Relaxed point defects in Ba2In2O5 (Ima2)

Each is one defect in a periodic cell, named by the atoms that it adds and removes. Nearby atoms may have rearranged, and its site needn't be the most stable one. Unless it was free, the lattice is the bulk crystal's, which may come from another functional.

One interstitial O atom (Ba20In20O51, charge -2), loosely relaxed in r2SCAN:
91
Lattice="-8.3544 3.0677 8.9738 8.3544 3.0677 8.9738 -8.3544 9.203 -2.9913" pbc="T T T"
O -2.317 3.483 -0.212
O -6.074 9.482 -0.117
Ba -6.517 6.106 0.036
In -8.381 9.21 -0.034
O -0.167 1.547 1.468
O -8.287 7.721 1.498
O -8.505 10.718 1.465
O -4.182 8.136 2.182
O -6.19 5.942 2.804
O -2.174 5.938 2.802
Ba -10.205 9.235 3.005
Ba -6.485 9.155 3
Ba -1.88 9.154 2.998
Ba -1.957 3.223 3.072
In -4.182 6.226 3.298
O -4.183 4.272 4.284
O 0.18 4.621 4.477
O -8.236 7.631 4.505
O -0.127 7.63 4.505
O -8.356 10.734 4.494
O -12.535 11.502 5.063
O -4.183 7.025 5.253
O 2.318 2.647 5.74
O -10.642 8.943 5.79
In -4.182 2.92 5.949
O -6.059 9.554 5.906
O -2.303 9.553 5.899
In 0.088 3.044 5.96
In 4.172 3.433 6.048
Ba -6.516 5.946 5.964
Ba -1.852 5.948 5.964
Ba 1.83 6.281 5.963
In -8.321 9.198 5.965
In -0.044 9.199 5.965
Ba -6.485 12.186 6.018
Ba -1.876 12.188 6.018
O -6.262 3.242 6.101
O -2.1 3.242 6.097
In -12.537 9.679 6.061
In -4.181 8.831 6.205
O -8.62 4.588 7.467
O 0.256 4.589 7.47
O -8.209 7.681 7.465
O -0.155 7.681 7.464
O -8.496 10.704 7.482
O 0.132 10.703 7.484
O 4.174 3.919 8.068
O -12.536 10.043 8.111
O -4.183 8.387 8.258
O -6.076 5.785 8.808
O -2.291 5.783 8.803
O 2.308 6.55 8.769
O -6.068 11.904 8.815
O -2.299 11.901 8.812
Ba -6.552 3.112 8.884
Ba -1.813 3.112 8.885
In -8.41 6.135 8.944
In 0.045 6.137 8.944
In -8.337 12.278 8.94
O -10.643 12.55 8.85
In 4.174 5.773 9.022
Ba -10.2 9.177 9.011
Ba -6.549 9.281 8.987
Ba -1.817 9.278 8.986
In -4.183 6.489 9.123
In -4.183 12.625 9.099
In -12.535 11.843 9.172
O 0.158 4.615 10.441
O -8.212 13.786 10.438
O -8.208 7.642 10.451
O -0.157 7.643 10.45
O -8.431 10.79 10.472
O 4.172 5.157 10.979
O -4.182 13.243 11.078
O -4.182 6.929 11.174
O -6.049 9.58 11.813
O -2.313 9.578 11.807
Ba -6.575 5.998 11.926
Ba -1.788 6 11.927
In -8.322 9.209 11.935
In -0.042 9.209 11.936
Ba 1.946 6.294 12.045
Ba -6.512 12.303 11.979
In -4.181 8.807 12.087
O -0.187 7.687 13.45
O -8.364 13.802 13.466
O -4.182 8.385 14.134
O -2.33 5.713 14.708
O -6.079 12.014 14.768
In -0.096 6.11 14.932
Ba -1.837 9.346 14.934

One interstitial O atom (Ba20In20O51), loosely relaxed in r2SCAN:
91
Lattice="-8.3544 3.0677 8.9738 8.3544 3.0677 8.9738 -8.3544 9.203 -2.9913" pbc="T T T"
O -3.131 3.961 -0.78
O -6.047 9.555 -0.126
Ba -6.505 6.033 0.011
In -8.318 9.221 -0.009
O -2.141 3.106 0.101
O -0.083 1.591 1.51
O -8.198 7.704 1.502
O -8.457 10.721 1.512
O -4.158 8.389 2.221
O -6.051 5.815 2.847
O -2.259 5.814 2.853
Ba -1.79 3.154 3.017
In -8.349 6.143 2.974
Ba -10.166 9.132 3.01
Ba -6.514 9.286 3.024
Ba -1.807 9.306 3.027
In -4.156 6.52 3.146
O 0.166 4.639 4.506
O -8.19 7.643 4.496
O -0.11 7.65 4.512
O -8.472 10.764 4.507
O -4.155 6.984 5.186
O -12.521 11.399 5.179
O -6.041 3.392 5.828
O -2.272 3.383 5.824
O -10.61 8.897 5.767
O -2.279 9.565 5.835
O 2.295 2.741 5.876
O -6.068 9.516 5.874
In 0 3.072 5.98
Ba -6.499 6.046 5.965
Ba -1.816 6.045 5.985
Ba 1.835 6.233 6.038
In -8.358 9.196 5.978
In -0.003 9.213 5.986
Ba -6.575 12.158 5.995
Ba -1.789 12.231 5.997
In -4.159 2.676 6.141
In -4.161 8.838 6.145
In 4.185 3.447 6.171
In -12.495 9.549 6.168
O -8.419 4.588 7.488
O 0.112 4.572 7.491
O -8.239 7.698 7.506
O -0.17 7.712 7.494
O -8.489 10.712 7.504
O 0.154 10.727 7.5
O 4.159 3.854 8.226
O -4.157 8.411 8.194
O -12.503 10.066 8.188
O -5.997 5.787 8.784
O -2.294 5.782 8.808
O -6.062 11.988 8.809
O -2.265 12.007 8.82
O 2.129 6.43 8.897
O -10.63 12.615 8.867
Ba -6.481 3.123 9.003
Ba -1.842 3.137 9.006
In -8.17 6.141 8.963
In -0.065 6.137 8.972
Ba -10.143 9.147 9.029
Ba -6.501 9.346 8.985
Ba -1.813 9.34 8.992
In -8.359 12.287 8.978
In -4.144 6.557 9.14
In -4.168 12.672 9.134
In 3.975 5.658 9.192
In -12.518 11.901 9.155
O 0.091 4.626 10.495
O -8.142 7.662 10.484
O -0.187 7.661 10.486
O -8.449 10.793 10.506
O -8.215 13.788 10.503
O 4.174 5.361 11.221
O -4.163 6.989 11.177
O -4.163 13.088 11.174
O -6.042 9.568 11.825
O -2.275 9.553 11.848
Ba -6.485 6.065 12.037
Ba -1.83 6.06 12.018
Ba 1.79 6.228 11.985
In -8.308 9.218 11.964
Ba -6.506 12.205 12.009
In -4.165 8.844 12.136
O -0.102 7.688 13.461
O -8.19 13.837 13.488
O -4.186 8.35 14.163
O -2.265 5.841 14.862
Ba -1.808 9.286 14.94
O -6.055 11.945 14.879
In 0.037 6.147 14.96

One interstitial O atom (Ba20In20O51, charge +2, atomic moments summing to 1.8 μB), loosely relaxed in r2SCAN:
91
Lattice="-8.3544 3.0677 8.9738 8.3544 3.0677 8.9738 -8.3544 9.203 -2.9913" pbc="T T T"
O -2.299 3.526 -0.263
O -6.149 9.563 -0.201
Ba -6.494 5.999 0.024
In -8.351 9.09 0.046
O -0.24 1.503 1.441
O -8.543 10.7 1.44
O -1.655 1.558 1.506
O -8.209 7.638 1.535
O -4.234 8.418 2.167
O -2.275 6.017 2.822
O -6.093 5.792 2.855
Ba -10.211 9.099 3.001
Ba -1.819 9.2 2.952
Ba -6.538 9.313 3.01
In -4.228 6.568 3.127
Ba -1.992 3.43 3.215
O 0.12 4.648 4.505
O -8.24 7.648 4.478
O -0.051 7.625 4.483
O -8.495 10.778 4.464
O -4.215 6.91 5.18
O -12.559 11.461 5.195
O 2.254 2.764 5.813
O -10.633 8.921 5.813
O -2.257 9.304 5.829
O -6.067 9.556 5.795
Ba -1.916 11.912 5.786
O -6.103 3.388 5.867
O -2.296 3.447 5.916
In -8.366 9.236 5.935
In -0.009 3.077 5.952
Ba -6.546 6.039 5.974
Ba -1.823 6.139 6.019
Ba 1.87 6.194 6.006
In 0.075 9.165 5.95
Ba -6.504 12.215 5.975
In 4.167 3.435 6.098
In -4.214 8.765 6.121
In -12.528 9.607 6.143
In -4.194 2.71 6.157
O -8.196 7.774 7.435
O -8.471 10.758 7.443
O -8.536 4.59 7.49
O 0.134 4.57 7.498
O -0.076 7.685 7.511
O 0.122 10.699 7.473
O 4.197 3.91 8.135
O -4.214 8.319 8.158
O -12.562 10.073 8.172
O -2.296 5.85 8.834
O -2.287 11.832 8.843
O -6.039 11.986 8.796
O -10.655 12.565 8.825
Ba -6.536 3.129 8.939
O -6.161 5.8 8.895
In -8.403 6.244 8.856
O 2.312 6.418 8.851
In -8.329 12.282 8.938
Ba -1.849 3.189 8.967
In 0.031 6.124 8.954
Ba -10.201 9.218 8.972
Ba -1.845 9.184 8.965
Ba -6.504 9.326 8.955
In 4.239 5.736 9.135
In -4.226 6.474 9.129
In -12.587 11.936 9.101
In -4.139 12.701 9.094
O -8.432 10.776 10.438
O -8.224 13.783 10.448
O 0.112 4.638 10.471
O -8.285 7.603 10.476
O -0.129 7.607 10.492
O -4.147 13.159 11.131
O 4.179 5.367 11.183
O -4.201 6.92 11.166
O -6.062 9.504 11.763
O -2.282 9.506 11.786
In -8.3 9.221 11.927
Ba -6.481 12.191 11.947
Ba -1.853 6.022 11.971
Ba -6.551 6.085 11.981
Ba 1.826 6.212 11.975
In -0.015 9.18 11.955
In -4.172 8.792 12.078
O -8.211 13.798 13.426
O -0.157 7.699 13.476
O -4.169 8.344 14.11
O -2.298 5.746 14.826
O -6.051 11.935 14.802
In -0.012 6.126 14.929
Ba -1.872 9.321 14.928

One interstitial O atom (Ba20In20O51, charge -1, atomic moments summing to 0.9 μB), loosely relaxed in r2SCAN:
91
Lattice="-8.3544 3.0677 8.9738 8.3544 3.0677 8.9738 -8.3544 9.203 -2.9913" pbc="T T T"
O -2.306 3.453 -0.191
O -6.068 9.496 -0.136
Ba -6.515 6.088 0.027
In -8.361 9.204 -0.03
O -0.158 1.553 1.477
O -8.245 7.705 1.496
O -8.494 10.712 1.468
O -4.182 8.155 2.163
O -6.166 5.88 2.843
O -2.201 5.877 2.843
Ba -1.906 3.176 3.029
Ba -10.193 9.198 2.993
Ba -6.478 9.182 3.002
Ba -1.886 9.18 3.001
In -4.183 6.289 3.281
O -4.184 4.301 4.388
O 0.175 4.62 4.477
O -8.231 7.639 4.494
O -0.133 7.638 4.494
O -8.405 10.75 4.487
O -12.537 11.493 5.082
O -4.182 7.059 5.233
O 2.316 2.66 5.749
O -10.643 8.929 5.79
O -6.07 9.567 5.885
O -2.293 9.565 5.878
In -4.18 2.84 6.001
In 0.095 3.05 5.952
O -6.237 3.271 6.028
O -2.124 3.27 6.026
Ba -6.522 5.985 5.969
Ba -1.843 5.986 5.969
Ba 1.827 6.273 5.969
In -8.333 9.203 5.961
In -0.033 9.203 5.96
Ba -6.496 12.195 6.02
Ba -1.867 12.196 6.02
In 4.173 3.442 6.062
In -12.537 9.654 6.066
In -4.182 8.864 6.189
O -8.588 4.581 7.468
O 0.227 4.582 7.47
O -8.215 7.688 7.464
O -0.149 7.689 7.463
O -8.503 10.707 7.479
O 0.139 10.707 7.479
O 4.173 3.913 8.085
O -12.535 10.037 8.11
O -4.183 8.402 8.235
O -6.075 5.795 8.805
O -2.293 5.794 8.802
O 2.299 6.522 8.79
O -6.078 11.914 8.83
O -2.287 11.912 8.825
O -10.646 12.562 8.833
Ba -6.551 3.127 8.911
Ba -1.815 3.127 8.91
In -8.393 6.135 8.938
In 0.029 6.137 8.938
In -8.354 12.272 8.944
In 4.174 5.765 9.04
Ba -10.203 9.156 9.001
Ba -6.55 9.281 8.984
Ba -1.815 9.28 8.983
In -4.184 6.509 9.112
In -12.534 11.847 9.147
In -4.182 12.614 9.107
O -8.222 13.781 10.442
O 0.149 4.621 10.451
O -8.219 7.636 10.455
O -0.148 7.636 10.454
O -8.474 10.772 10.47
O 4.174 5.17 11.013
O -4.183 13.2 11.101
O -4.182 6.951 11.159
O -6.06 9.567 11.809
O -2.303 9.566 11.804
Ba -6.55 6.01 11.925
Ba -1.815 6.01 11.926
In -8.326 9.2 11.939
In -0.036 9.2 11.938
Ba 1.896 6.246 12
Ba -6.526 12.264 11.968
In -4.182 8.817 12.09
O -0.183 7.687 13.451
O -8.312 13.818 13.46
O -4.182 8.387 14.135
O -2.328 5.725 14.719
O -6.079 12 14.767
In -0.105 6.116 14.924
Ba -1.837 9.339 14.941

One interstitial O atom (Ba20In20O51, charge +1, atomic moments summing to 0.9 μB), loosely relaxed in r2SCAN:
91
Lattice="-8.3544 3.0677 8.9738 8.3544 3.0677 8.9738 -8.3544 9.203 -2.9913" pbc="T T T"
O -3.085 3.913 -0.74
O -6.052 9.55 -0.125
Ba -6.499 6.038 0.01
In -8.318 9.223 -0.009
O -2.11 3.09 0.13
O -0.064 1.594 1.513
O -8.204 7.707 1.503
O -8.456 10.72 1.514
O -4.158 8.381 2.21
O -2.248 5.822 2.846
O -6.058 5.818 2.851
Ba -1.797 3.158 3.008
In -8.35 6.145 2.971
Ba -10.176 9.136 3.01
Ba -6.505 9.282 3.021
Ba -1.82 9.304 3.028
In -4.153 6.513 3.136
O 0.161 4.642 4.509
O -8.198 7.636 4.495
O -0.113 7.654 4.509
O -8.474 10.761 4.508
O -4.15 6.986 5.172
O -12.52 11.396 5.169
O -6.054 3.389 5.835
O -2.268 3.383 5.828
O -10.603 8.905 5.782
O -2.276 9.57 5.835
O 2.29 2.741 5.881
O -6.074 9.508 5.865
In -0.001 3.072 5.98
Ba -1.821 6.044 5.988
Ba -6.489 6.05 5.966
Ba 1.838 6.234 6.036
In -8.356 9.192 5.976
In -0.011 9.214 5.986
Ba -6.568 12.148 5.992
Ba -1.797 12.248 6.005
In -4.162 2.683 6.133
In -4.16 8.838 6.133
In 4.185 3.447 6.17
In -12.5 9.55 6.161
O -8.429 4.592 7.48
O 0.11 4.565 7.497
O -8.232 7.701 7.505
O -0.173 7.713 7.496
O -8.478 10.708 7.505
O 0.147 10.726 7.498
O 4.156 3.857 8.224
O -4.153 8.404 8.18
O -12.505 10.067 8.179
O -6.007 5.788 8.778
O -2.288 5.782 8.819
O -6.068 11.99 8.811
O -2.263 12.012 8.821
O 2.115 6.44 8.887
O -10.62 12.599 8.863
Ba -6.476 3.122 9.007
Ba -1.847 3.133 9.006
In -8.172 6.145 8.964
In -0.066 6.137 8.973
Ba -10.153 9.138 9.028
Ba -6.487 9.339 8.99
Ba -1.822 9.343 8.995
In -8.352 12.286 8.976
In -4.148 6.554 9.133
In -12.518 11.902 9.147
In -4.17 12.678 9.13
In 3.96 5.66 9.186
O 0.095 4.63 10.503
O -8.127 7.667 10.484
O -0.187 7.659 10.494
O -8.446 10.797 10.504
O -8.222 13.788 10.505
O 4.167 5.365 11.212
O -4.165 6.997 11.167
O -4.167 13.096 11.168
O -6.047 9.573 11.835
O -2.27 9.551 11.859
Ba -6.477 6.065 12.044
Ba -1.843 6.056 12.019
Ba 1.799 6.233 11.993
In -8.306 9.217 11.963
Ba -6.498 12.208 12.018
In -4.166 8.848 12.135
O -0.1 7.687 13.465
O -8.194 13.847 13.489
O -4.19 8.348 14.16
O -2.263 5.842 14.852
Ba -1.819 9.288 14.947
O -6.066 11.952 14.874
In 0.031 6.146 14.962
